Relaxed point defects in TiAs (P63/mmc)

Each is one defect in a periodic cell, named by the atoms that it adds and removes. Nearby atoms may have rearranged, and its site needn't be the most stable one. Unless it was free, the lattice is the bulk crystal's, which may come from another functional.

One interstitial He atom (As12HeTi12), relaxed in r2SCAN with the lattice free:
25
Lattice="-5.5267 -3.1908 0 5.5255 -3.1888 0 0 0 11.9638" pbc="T T T"
As -5.485 -3.167 0.003
Ti -1.81 -5.288 1.381
Ti -3.633 -2.097 1.379
Ti 0.041 -2.112 1.381
As -3.538 -4.287 2.991
As 0.044 -4.11 2.991
He -5.484 -3.166 2.991
As -1.902 -1.098 2.991
Ti -1.81 -5.288 4.601
Ti -3.633 -2.097 4.603
Ti 0.041 -2.112 4.601
As -5.485 -3.167 5.979
As -1.8 -3.166 5.999
As 1.883 -3.164 5.999
Ti -3.645 -4.228 7.391
Ti 0.042 -4.231 7.391
Ti -1.798 -1.038 7.391
As -1.797 -5.295 8.973
As -3.646 -2.105 8.973
As 0.042 -2.097 8.973
Ti -3.645 -4.228 10.554
Ti 0.042 -4.231 10.554
Ti -1.798 -1.038 10.554
As -1.8 -3.166 11.947
As 1.883 -3.164 11.947

One interstitial Li atom (As36LiTi36), relaxed in r2SCAN with the lattice free:
73
Lattice="5.4837 9.4981 0 5.4837 -9.4981 0 0 0 -12.0131" pbc="T T T"
As 5.485 3.165 -12.006
As 0.002 -0.001 -11.946
Ti 5.485 -5.241 -10.618
Ti 3.689 -2.13 -10.618
Ti 7.281 -2.13 -10.618
Ti 5.485 1.049 -10.6
Ti 1.892 1.09 -10.608
Ti 9.078 1.09 -10.608
Ti 3.653 4.222 -10.6
Ti 7.317 4.222 -10.6
Ti 5.485 7.314 -10.608
As 5.485 -7.253 -8.998
As 3.663 -4.219 -8.998
As 7.307 -4.219 -8.998
As 1.947 -1.124 -8.998
As 5.485 -1.063 -8.998
As 9.024 -1.124 -8.998
Li 0.002 -0.001 -8.998
As 3.677 2.121 -8.998
As 7.293 2.121 -8.998
As 5.485 5.253 -8.998
Ti 5.485 -5.241 -7.378
Ti 3.689 -2.13 -7.378
Ti 7.281 -2.13 -7.378
Ti 5.485 1.049 -7.396
Ti 1.892 1.09 -7.388
Ti 9.078 1.09 -7.388
Ti 3.653 4.223 -7.396
Ti 7.317 4.223 -7.396
Ti 5.485 7.314 -7.388
As 0.002 -0.001 -6.05
As 3.66 -6.323 -5.982
As 7.311 -6.323 -5.982
As 1.84 -3.171 -5.982
As 9.131 -3.171 -5.982
As 3.666 -0.008 -5.982
As 7.305 -0.008 -5.982
As 5.485 3.165 -5.99
As 5.485 -3.167 -5.943
Ti 5.485 -7.407 -4.594
Ti 3.647 -4.228 -4.573
Ti 7.323 -4.228 -4.573
Ti 1.813 -1.047 -4.594
Ti 5.485 -1.045 -4.573
Ti 9.157 -1.047 -4.594
Ti 3.654 2.107 -4.586
Ti 7.317 2.107 -4.586
Ti 5.485 5.28 -4.586
As 5.485 -5.295 -2.991
As 3.643 -2.104 -2.991
As 7.328 -2.104 -2.991
As 1.823 1.051 -2.991
As 5.485 1.065 -2.991
As 9.147 1.051 -2.991
As 3.667 4.215 -2.991
As 7.303 4.215 -2.991
As 5.485 7.393 -2.991
Ti 5.485 -7.407 -1.389
Ti 3.647 -4.228 -1.41
Ti 7.323 -4.228 -1.41
Ti 1.813 -1.047 -1.389
Ti 5.485 -1.045 -1.41
Ti 9.157 -1.047 -1.389
Ti 3.654 2.107 -1.397
Ti 7.317 2.107 -1.397
Ti 5.485 5.28 -1.397
As 3.66 -6.323 0
As 7.311 -6.323 0
As 1.84 -3.171 0
As 5.485 -3.167 -0.04
As 9.131 -3.171 0
As 3.666 -0.008 0
As 7.305 -0.008 0

One interstitial H atom (As36HTi36), relaxed in r2SCAN with the lattice free:
73
Lattice="5.4626 9.4615 0 5.4626 -9.4615 0 0 0 -12.0531" pbc="T T T"
Ti 5.464 -5.231 -10.673
Ti 3.661 -2.107 -10.673
Ti 7.267 -2.107 -10.673
Ti 1.834 1.064 -10.666
Ti 9.094 1.064 -10.666
Ti 5.464 7.351 -10.666
Ti 5.464 1.058 -10.65
Ti 3.645 4.21 -10.65
Ti 7.284 4.21 -10.65
As 5.464 -7.32 -9.107
As 3.643 -4.2 -9.059
As 7.286 -4.2 -9.059
As 1.851 -1.063 -9.107
As 9.077 -1.063 -9.107
As 5.464 -1.045 -9.059
As 3.617 2.093 -9.048
As 7.312 2.093 -9.048
As 5.464 5.293 -9.048
H 5.464 -9.456 -7.917
Ti 5.464 -5.25 -7.463
Ti 3.644 -2.098 -7.463
Ti 7.284 -2.098 -7.463
Ti 1.667 0.967 -7.456
Ti 9.261 0.967 -7.456
Ti 5.464 1.067 -7.466
Ti 3.652 4.205 -7.466
Ti 7.276 4.205 -7.466
Ti 5.464 7.543 -7.456
As 5.464 -3.148 -6.056
As 3.634 0.02 -6.074
As 7.295 0.02 -6.074
As 1.83 3.144 -6.074
As 9.098 3.144 -6.074
As 5.464 3.159 -6.051
As 3.661 6.314 -6.074
As 7.268 6.314 -6.074
As 5.464 -9.456 -5.725
Ti 5.464 -7.247 -4.611
Ti 3.644 -4.199 -4.645
Ti 7.284 -4.199 -4.645
Ti 1.915 -1.099 -4.611
Ti 9.013 -1.099 -4.611
Ti 5.464 -1.047 -4.645
Ti 3.645 2.109 -4.631
Ti 7.283 2.109 -4.631
Ti 5.464 5.26 -4.631
As 5.464 -5.221 -3.025
As 3.669 -2.112 -3.025
As 7.259 -2.112 -3.025
As 1.838 1.066 -3.031
As 5.464 1.056 -3.035
As 9.09 1.066 -3.031
As 3.643 4.211 -3.035
As 7.285 4.211 -3.035
As 5.464 7.346 -3.031
Ti 5.464 -7.358 -1.448
Ti 3.641 -4.201 -1.429
Ti 7.288 -4.201 -1.429
Ti 1.819 -1.044 -1.448
Ti 5.464 -1.043 -1.429
Ti 9.11 -1.044 -1.448
Ti 3.65 2.112 -1.432
Ti 7.279 2.112 -1.432
Ti 5.464 5.255 -1.432
As 5.464 -9.456 -0.02
As 3.643 -6.3 -0.025
As 7.285 -6.3 -0.025
As 1.824 -3.15 -0.025
As 5.464 -3.148 -0.034
As 9.104 -3.15 -0.025
As 3.646 0.004 -0.025
As 7.283 0.004 -0.025
As 5.464 3.159 -0.009

One interstitial B atom (As36BTi36), relaxed in r2SCAN with the lattice free:
73
Lattice="5.4555 9.4492 0 5.4555 -9.4492 0 0 0 -12.0711" pbc="T T T"
As 3.633 0.012 -12.064
As 7.281 0.012 -12.064
As 1.829 3.138 -12.064
As 5.457 3.149 -12.057
As 9.086 3.138 -12.064
As 3.652 6.297 -12.064
As 7.262 6.297 -12.064
Ti 5.457 -5.237 -10.689
Ti 3.651 -2.108 -10.689
Ti 7.263 -2.108 -10.689
Ti 1.72 0.991 -10.661
Ti 9.194 0.991 -10.661
Ti 5.457 7.463 -10.661
Ti 5.457 1.05 -10.648
Ti 3.639 4.198 -10.648
Ti 7.275 4.198 -10.648
As 5.457 -7.283 -9.058
As 3.644 -4.198 -9.058
As 7.27 -4.198 -9.058
As 1.879 -1.085 -9.058
As 5.457 -1.058 -9.058
As 9.035 -1.085 -9.058
B 0.002 -0.001 -9.058
As 3.601 2.077 -9.058
As 7.313 2.077 -9.058
As 5.457 5.291 -9.058
Ti 1.72 0.991 -7.455
Ti 5.457 1.05 -7.467
Ti 9.194 0.991 -7.455
Ti 3.639 4.198 -7.467
Ti 7.275 4.198 -7.467
Ti 5.457 7.463 -7.455
Ti 5.457 -5.237 -7.426
Ti 3.651 -2.108 -7.426
Ti 7.263 -2.108 -7.426
As 3.633 0.012 -6.051
As 7.281 0.012 -6.051
As 1.829 3.137 -6.051
As 5.457 3.149 -6.059
As 9.086 3.137 -6.051
As 3.652 6.296 -6.051
As 7.262 6.296 -6.051
As 5.457 -3.151 -6.023
As 0.002 -0.001 -5.859
Ti 5.457 -7.294 -4.602
Ti 3.631 -4.205 -4.633
Ti 7.283 -4.205 -4.633
Ti 1.869 -1.079 -4.602
Ti 9.045 -1.079 -4.602
Ti 5.457 -1.042 -4.633
Ti 3.646 2.103 -4.622
Ti 7.269 2.103 -4.622
Ti 5.457 5.24 -4.622
As 5.457 -5.221 -3.022
As 3.664 -2.116 -3.022
As 7.25 -2.116 -3.022
As 1.84 1.061 -3.022
As 5.457 1.054 -3.022
As 9.074 1.061 -3.022
As 3.643 4.196 -3.022
As 7.271 4.196 -3.022
As 5.457 7.325 -3.022
Ti 5.457 -7.294 -1.442
Ti 3.631 -4.205 -1.411
Ti 7.283 -4.205 -1.411
Ti 1.869 -1.079 -1.442
Ti 9.045 -1.079 -1.442
Ti 5.457 -1.042 -1.411
Ti 3.646 2.103 -1.422
Ti 7.269 2.103 -1.422
Ti 5.457 5.24 -1.422
As 0.002 -0.001 -0.185
As 5.457 -3.151 -0.021

One interstitial P atom (As36PTi36), relaxed in r2SCAN with the lattice free:
73
Lattice="5.4921 9.5125 0 5.4921 -9.5125 0 0 0 -12.0405" pbc="T T T"
As 1.841 -3.163 -12.029
As 5.473 -3.163 -12.029
As 0.008 0.012 -12.029
As 7.306 0.012 -12.029
As 1.824 3.158 -12.029
As 5.49 3.158 -12.029
As 9.149 3.173 -12.025
Ti 7.411 -2.165 -10.69
Ti 3.657 4.337 -10.69
Ti 5.395 7.347 -10.69
Ti 5.486 -5.284 -10.629
Ti 3.657 -1.99 -10.559
Ti 1.932 0.998 -10.559
Ti 5.383 0.998 -10.559
Ti 9.149 1.061 -10.629
Ti 7.32 4.229 -10.629
As 5.518 -7.414 -9.035
As 3.657 -4.191 -9.035
As 7.328 -4.22 -9.035
As 1.536 -1.222 -9.035
As 5.778 -1.222 -9.035
As 9.149 -1.066 -9.035
P 3.657 0.002 -9.035
As 7.288 2.099 -9.035
As 3.657 2.451 -9.035
As 5.478 5.293 -9.035
Ti 3.657 -1.99 -7.51
Ti 1.932 0.998 -7.51
Ti 5.383 0.998 -7.51
Ti 5.486 -5.284 -7.44
Ti 7.411 -2.165 -7.379
Ti 9.149 1.061 -7.44
Ti 7.32 4.229 -7.44
Ti 3.657 4.337 -7.379
Ti 5.395 7.347 -7.379
As 1.841 -3.163 -6.04
As 5.473 -3.163 -6.04
As 0.008 0.012 -6.04
As 7.306 0.012 -6.04
As 1.824 3.158 -6.04
As 5.49 3.158 -6.04
As 9.149 3.173 -6.044
As 9.149 -3.169 -5.903
As 3.657 0.002 -5.865
Ti 5.473 -7.388 -4.607
Ti 3.657 -4.242 -4.607
Ti 7.292 -4.241 -4.597
Ti 1.78 -1.082 -4.585
Ti 5.534 -1.082 -4.585
Ti 9.149 -1.025 -4.597
Ti 7.333 2.124 -4.607
Ti 3.657 2.17 -4.585
Ti 5.514 5.272 -4.597
As 5.472 -5.292 -3.014
As 3.657 -2.138 -3.014
As 7.338 -2.123 -3.014
As 1.803 1.072 -3.014
As 5.511 1.072 -3.014
As 9.149 1.078 -3.014
As 7.335 4.221 -3.014
As 3.657 4.253 -3.014
As 5.468 7.389 -3.014
Ti 5.473 -7.388 -1.422
Ti 3.657 -4.242 -1.422
Ti 7.292 -4.241 -1.432
Ti 1.78 -1.082 -1.444
Ti 5.534 -1.082 -1.444
Ti 9.149 -1.025 -1.432
Ti 7.333 2.124 -1.422
Ti 3.657 2.17 -1.444
Ti 5.514 5.272 -1.432
As 3.657 0.002 -0.164
As 9.149 -3.169 -0.125

One interstitial F atom (As36FTi36), relaxed in r2SCAN with the lattice free:
73
Lattice="5.4773 9.487 0 5.4773 -9.487 0 0 0 -12.0734" pbc="T T T"
As 5.479 3.161 -12.059
Ti 5.479 -5.205 -10.702
Ti 3.711 -2.143 -10.702
Ti 7.247 -2.143 -10.702
Ti 1.816 1.046 -10.666
Ti 5.479 1.048 -10.668
Ti 9.142 1.046 -10.666
Ti 3.649 4.218 -10.668
Ti 7.309 4.218 -10.668
Ti 5.479 7.391 -10.666
As 5.479 -7.233 -9.167
As 1.955 -1.129 -9.167
As 9.003 -1.129 -9.167
As 3.656 -4.216 -9.07
As 7.302 -4.216 -9.07
As 5.479 -1.058 -9.07
As 3.63 2.094 -9.056
As 7.328 2.094 -9.056
As 5.479 5.296 -9.056
F 0.002 -0.001 -7.875
Ti 5.479 -5.281 -7.466
Ti 3.645 -2.105 -7.466
Ti 7.313 -2.105 -7.466
Ti 1.785 1.029 -7.486
Ti 9.172 1.029 -7.486
Ti 5.479 1.05 -7.474
Ti 3.651 4.217 -7.474
Ti 7.307 4.217 -7.474
Ti 5.479 7.426 -7.486
As 5.479 -3.164 -6.057
As 3.652 0.013 -6.069
As 7.306 0.013 -6.069
As 1.839 3.153 -6.069
As 9.119 3.153 -6.069
As 3.666 6.318 -6.069
As 7.292 6.318 -6.069
As 5.479 3.161 -6.048
As 0.002 -0.001 -5.448
Ti 5.479 -7.2 -4.58
Ti 3.645 -4.223 -4.638
Ti 7.313 -4.223 -4.638
Ti 1.984 -1.145 -4.58
Ti 8.974 -1.145 -4.58
Ti 5.479 -1.046 -4.638
Ti 3.643 2.101 -4.626
Ti 7.315 2.101 -4.626
Ti 5.479 5.281 -4.626
As 5.479 -5.212 -3
As 3.705 -2.139 -3
As 7.253 -2.139 -3
As 1.847 1.064 -3.022
As 5.479 1.063 -3.027
As 9.111 1.064 -3.022
As 3.662 4.21 -3.027
As 7.296 4.21 -3.027
As 5.479 7.355 -3.022
Ti 5.479 -7.379 -1.447
Ti 3.632 -4.23 -1.414
Ti 7.325 -4.23 -1.414
Ti 1.828 -1.056 -1.447
Ti 9.129 -1.056 -1.447
Ti 5.479 -1.031 -1.414
Ti 3.67 2.117 -1.419
Ti 7.288 2.117 -1.419
Ti 5.479 5.25 -1.419
As 5.479 -3.164 -0.082
As 3.655 -6.33 -0.012
As 1.824 -3.16 -0.012
As 0.002 -0.001 -0.028
As 3.648 0 -0.012
As 7.309 0 -0.012
As 1.826 3.157 -0.012
As 3.656 6.327 -0.012

One interstitial Ni atom (As36NiTi36), relaxed in r2SCAN with the lattice free:
73
Lattice="5.48 9.4916 0 5.48 -9.4916 0 0 0 -12.03" pbc="T T T"
As 3.648 0.004 -12.023
As 7.315 0.004 -12.023
As 1.83 3.154 -12.023
As 9.133 3.154 -12.023
As 3.663 6.33 -12.023
As 7.3 6.33 -12.023
Ti 5.482 -5.242 -10.645
Ti 3.683 -2.127 -10.645
Ti 7.28 -2.127 -10.645
Ti 1.817 1.047 -10.593
Ti 9.146 1.047 -10.593
Ti 5.482 1.051 -10.628
Ti 3.653 4.218 -10.628
Ti 7.31 4.218 -10.628
Ti 5.482 7.394 -10.593
As 5.482 -7.254 -9.004
As 3.659 -4.217 -9.023
As 7.304 -4.217 -9.023
As 1.941 -1.121 -9.004
As 5.482 -1.061 -9.023
As 9.022 -1.121 -9.004
As 3.678 2.122 -9.033
As 7.285 2.122 -9.033
As 5.482 5.245 -9.033
Ni 0.002 -0.001 -8.627
Ti 5.482 -5.24 -7.399
Ti 3.685 -2.128 -7.399
Ti 7.279 -2.128 -7.399
Ti 5.482 1.049 -7.417
Ti 1.98 1.141 -7.399
Ti 8.983 1.141 -7.399
Ti 3.651 4.22 -7.418
Ti 7.312 4.22 -7.418
Ti 5.482 7.206 -7.399
As 0.002 -0.001 -6.158
As 3.657 -6.306 -5.982
As 7.306 -6.306 -5.982
As 1.849 -3.175 -5.982
As 5.482 -3.165 -5.964
As 9.114 -3.175 -5.982
As 3.673 -0.014 -5.982
As 7.29 -0.014 -5.982
As 5.482 3.163 -6.001
Ti 5.482 -7.429 -4.609
Ti 3.654 -4.22 -4.577
Ti 7.309 -4.22 -4.577
Ti 5.482 -1.055 -4.577
Ti 1.789 -1.033 -4.609
Ti 9.174 -1.033 -4.609
Ti 3.653 2.107 -4.59
Ti 7.311 2.107 -4.59
Ti 5.482 5.275 -4.59
As 5.482 -5.292 -2.998
As 3.639 -2.101 -2.998
As 7.324 -2.101 -2.998
As 1.82 1.049 -3.005
As 9.143 1.049 -3.005
As 5.482 1.061 -3
As 3.661 4.214 -3
As 7.302 4.214 -3
As 5.482 7.39 -3.005
Ti 5.482 -7.383 -1.406
Ti 3.644 -4.226 -1.41
Ti 7.319 -4.226 -1.41
Ti 1.829 -1.056 -1.406
Ti 9.135 -1.056 -1.406
Ti 5.482 -1.043 -1.41
Ti 3.657 2.109 -1.413
Ti 7.306 2.109 -1.413
Ti 5.482 5.269 -1.413
As 5.482 -3.165 -0.04
As 0.002 -0.001 -0.004
As 5.482 3.163 -0.002
